Relaxed structures: In0.125Ga0.875As/In0.375Al0.5Ga0.125P on GaAs(001)

Each layer is strained to the substrate's lattice, and an alloy is one quasirandom cell.

Bulk In0.375Al0.5Ga0.125P, strained in its (001) plane (8 Al, 2 Ga, 6 In and 16 P atoms), relaxed in r2SCAN+rVV10:
32
Lattice="7.9917 0 0 0 7.9917 0 0 0 11.1474" pbc="T T T"
In 7.948 0 0.644
Al 4.025 3.995 0.645
Al 7.959 3.994 0.638
Al 4.028 0.002 0.653
P 1.995 3.995 1.86
P 5.989 3.997 2.035
P 2.101 7.991 1.973
P 5.878 0.001 2.147
In 2.03 2.034 3.432
Ga 5.957 2.031 3.434
In 2.032 5.957 3.434
Al 5.96 5.964 3.436
P 7.893 1.999 4.787
P 7.893 5.994 4.787
P 4.092 2.105 4.901
P 4.097 5.883 4.902
In 4.028 0 6.323
In 7.961 0.002 6.322
Al 4.029 3.993 6.321
In 7.96 3.995 6.322
P 2.105 3.998 7.728
P 2 0.001 7.841
P 5.883 3.995 7.779
P 5.995 7.991 7.894
Ga 2.036 2.031 9.107
Al 5.968 2.028 9.11
Al 2.033 5.964 9.109
Al 5.966 5.962 9.113
P 7.984 2.105 10.367
P 7.983 5.883 10.364
P 4.015 2 10.476
P 4.012 5.994 10.475

A superlattice of the two layers (12 Al, 24 As, 23 Ga, 13 In and 24 P atoms), relaxed in r2SCAN:
96
Lattice="7.9917 0 0 0 7.9917 0 0 0 33.9901" pbc="T T T"
Ga 4.019 4.015 0.736
Ga 7.969 4.016 0.687
Ga 4.019 7.974 0.709
In 7.977 7.974 0.683
As 1.987 3.996 2.131
As 6.007 4.088 2.129
As 2.085 0.002 2.203
As 5.91 7.895 2.2
Ga 2.013 2.014 3.602
In 5.989 2.015 3.648
Ga 2.01 5.979 3.596
Ga 5.984 5.974 3.65
As 0.014 5.992 5.038
As 0.108 1.996 5.12
As 3.896 2.003 5.136
As 3.983 5.977 5.056
Ga 0.027 4.01 6.494
Ga 3.977 4.007 6.493
Ga 0.025 7.973 6.493
Ga 3.976 7.971 6.495
As 2.014 4.008 7.913
As 5.984 3.995 7.878
As 1.999 7.977 7.929
As 5.997 7.989 7.896
Ga 2.013 2.008 9.318
Ga 5.983 2.007 9.314
Ga 2.011 5.983 9.317
Ga 5.981 5.981 9.312
As 0.005 2.082 10.698
As 0.014 5.912 10.677
As 3.98 6.002 10.743
As 3.994 1.985 10.764
Ga 0.032 4.012 12.182
Ga 3.978 4.007 12.152
In 0.033 7.981 12.211
Ga 3.971 7.975 12.199
As 5.983 4.08 13.52
As 2.026 3.995 13.64
As 5.898 7.897 13.648
As 2.099 0.004 13.768
Ga 2.049 2.035 15.138
In 5.961 2.032 15.084
Ga 5.955 5.95 15.072
Ga 2.041 5.959 15.127
As 7.966 5.898 16.456
As 0.077 2.088 16.555
As 4.028 5.971 16.58
As 3.936 2.009 16.679
Al 4.016 4.013 18.042
Al 7.963 4.016 18.008
Al 4.022 7.968 18.025
In 7.953 7.964 18.032
P 1.987 4.03 19.248
P 5.993 4.005 19.405
P 2.106 7.967 19.359
P 5.874 7.989 19.516
In 2.027 2.036 20.786
Ga 5.956 2.033 20.801
In 2.03 5.961 20.847
Al 5.958 5.966 20.812
P 7.893 2.001 22.149
P 7.882 5.996 22.17
P 4.087 2.109 22.263
P 4.105 5.883 22.286
In 4.026 0.007 23.689
In 7.957 0.009 23.691
Al 4.028 3.991 23.692
In 7.956 3.992 23.694
P 2.104 3.999 25.093
P 5.879 3.994 25.146
P 1.996 0.002 25.203
P 5.992 0.002 25.258
Ga 2.032 2.03 26.468
Al 5.965 2.028 26.47
Al 2.029 5.967 26.47
Al 5.962 5.964 26.474
P 7.978 2.112 27.72
P 7.979 5.879 27.721
P 4.014 1.994 27.829
P 4.009 6.003 27.833
In 7.942 0.005 29.131
Al 4.02 3.993 29.127
Al 7.951 3.992 29.146
Al 4.027 0.008 29.166
P 2.004 3.983 30.341
P 2.085 0.015 30.464
P 5.963 3.997 30.528
P 5.893 0.007 30.651
In 2.03 2.042 31.938
Ga 5.951 2.041 31.939
In 2.033 5.954 31.889
Al 5.953 5.961 31.925
P 7.907 5.891 33.25
P 7.889 2.1 33.296
P 4.09 2.016 33.421
P 4.073 5.977 33.379
